Relaxed structures: I4/mmm In(110) on Fm-3m Th(100)

9 cells of In(110) on 8 of Th(100), with [1-1-1] along [001]; the film is strained by +1.2% and +0.3% in the plane and −1.3% along its normal. The learned potential PET-MAD placed the film on the substrate, for up to three pairs of terminations. DFT then relaxed up to 6 Å on each side of the interface, with the rest of the substrate held and the rest of the film rigid, and the same atoms of each slab alone.

The interface (In45Th40), relaxed in r2SCAN+rVV10:
85
Lattice="7.102 7.102 0 -7.102 7.102 0 0 0 34.56" pbc="T T F"
Th 0.003 0.007 6.599
Th -3.548 3.558 6.599
Th 0.003 3.558 6.599
Th 3.554 3.558 6.599
Th -3.548 7.109 6.599
Th 0.003 7.109 6.599
Th 3.554 7.109 6.599
Th 0.003 10.66 6.599
Th -1.775 1.78 8.916
Th 1.776 1.78 8.916
Th -5.326 5.331 8.916
Th -1.775 5.331 8.916
Th 1.776 5.331 8.916
Th 5.327 5.331 8.916
Th -1.775 8.882 8.916
Th 1.776 8.882 8.916
Th 0 0 11.267
Th -3.551 3.551 11.267
Th 0 3.551 11.267
Th 3.551 3.551 11.267
Th -3.551 7.102 11.267
Th 0 7.102 11.267
Th 3.551 7.102 11.267
Th 0 10.653 11.267
Th -1.754 1.77 13.735
Th 1.779 5.313 13.723
Th -1.817 5.376 13.762
Th -5.299 8.812 13.778
Th -1.783 8.894 13.826
Th 1.737 8.911 13.759
Th -1.718 12.421 13.778
Th 1.764 12.429 13.811
Th -0.033 3.542 16.248
Th 3.445 3.663 16.261
Th 0.135 6.986 16.307
Th 3.57 7.128 16.268
Th 3.511 10.651 16.253
Th 0.044 14.156 16.419
Th -3.414 7.255 16.549
Th -0.175 10.504 16.565
In -1.799 1.903 18.601
In 1.593 1.921 18.616
In -1.852 5.061 18.596
In 1.945 12.202 18.629
In 5.242 5.582 18.709
In 2.016 8.879 18.663
In 1.749 5.285 18.765
In -0.777 7.841 19.325
In -2.699 9.912 19.253
In -5.964 6.842 20.801
In -0.013 10.86 20.854
In 3.436 10.414 21.039
In 0.925 3.224 21.2
In 5.427 7.689 21.223
In 3.589 5.091 21.305
In -1.165 5.474 21.417
In 1.471 7.536 21.383
In -3.209 7.891 21.421
In -1.023 2.853 23.679
In -3.39 5.22 23.679
In 1.344 5.22 23.679
In -5.758 7.588 23.679
In -1.023 7.588 23.679
In 3.712 7.588 23.679
In -3.39 9.955 23.679
In 1.344 9.955 23.679
In -1.023 12.322 23.679
In 1.345 2.848 25.984
In -1.022 5.215 25.984
In 3.713 5.215 25.984
In -3.389 7.582 25.984
In 1.345 7.582 25.984
In 6.08 7.582 25.984
In -1.022 9.95 25.984
In 3.713 9.95 25.984
In 1.345 12.317 25.984
In -1.022 2.852 28.29
In -3.389 5.219 28.29
In 1.346 5.219 28.29
In -5.757 7.586 28.29
In -1.022 7.586 28.29
In 3.713 7.586 28.29
In -3.389 9.954 28.29
In 1.346 9.954 28.29
In -1.022 12.321 28.29

The strained slab of I4/mmm In(110) alone (In45), relaxed in r2SCAN+rVV10:
45
Lattice="7.102 7.102 0 -7.102 7.102 0 0 0 22.4" pbc="T T F"
In -1.124 2.889 6.401
In -3.491 5.256 6.401
In 1.243 5.256 6.401
In -5.859 7.624 6.401
In -1.124 7.624 6.401
In 3.611 7.624 6.401
In -3.491 9.991 6.401
In 1.243 9.991 6.401
In -1.124 12.358 6.401
In 1.243 2.889 8.828
In -1.124 5.257 8.828
In 3.611 5.257 8.828
In -3.492 7.624 8.828
In 1.243 7.624 8.828
In 5.978 7.624 8.828
In -1.124 9.991 8.828
In 3.611 9.991 8.828
In 1.243 12.359 8.828
In -1.124 2.889 11.203
In -3.491 5.256 11.203
In 1.243 5.256 11.203
In -5.859 7.624 11.203
In -1.124 7.624 11.203
In 3.611 7.624 11.203
In -3.491 9.991 11.203
In 1.243 9.991 11.203
In -1.124 12.358 11.203
In 1.244 2.884 13.508
In -1.123 5.251 13.508
In 3.612 5.251 13.508
In -3.49 7.618 13.508
In 1.244 7.618 13.508
In 5.979 7.618 13.508
In -1.123 9.986 13.508
In 3.612 9.986 13.508
In 1.244 12.353 13.508
In -1.123 2.888 15.814
In -3.49 5.255 15.814
In 1.245 5.255 15.814
In -5.857 7.622 15.814
In -1.123 7.622 15.814
In 3.612 7.622 15.814
In -3.49 9.99 15.814
In 1.245 9.99 15.814
In -1.123 12.357 15.814
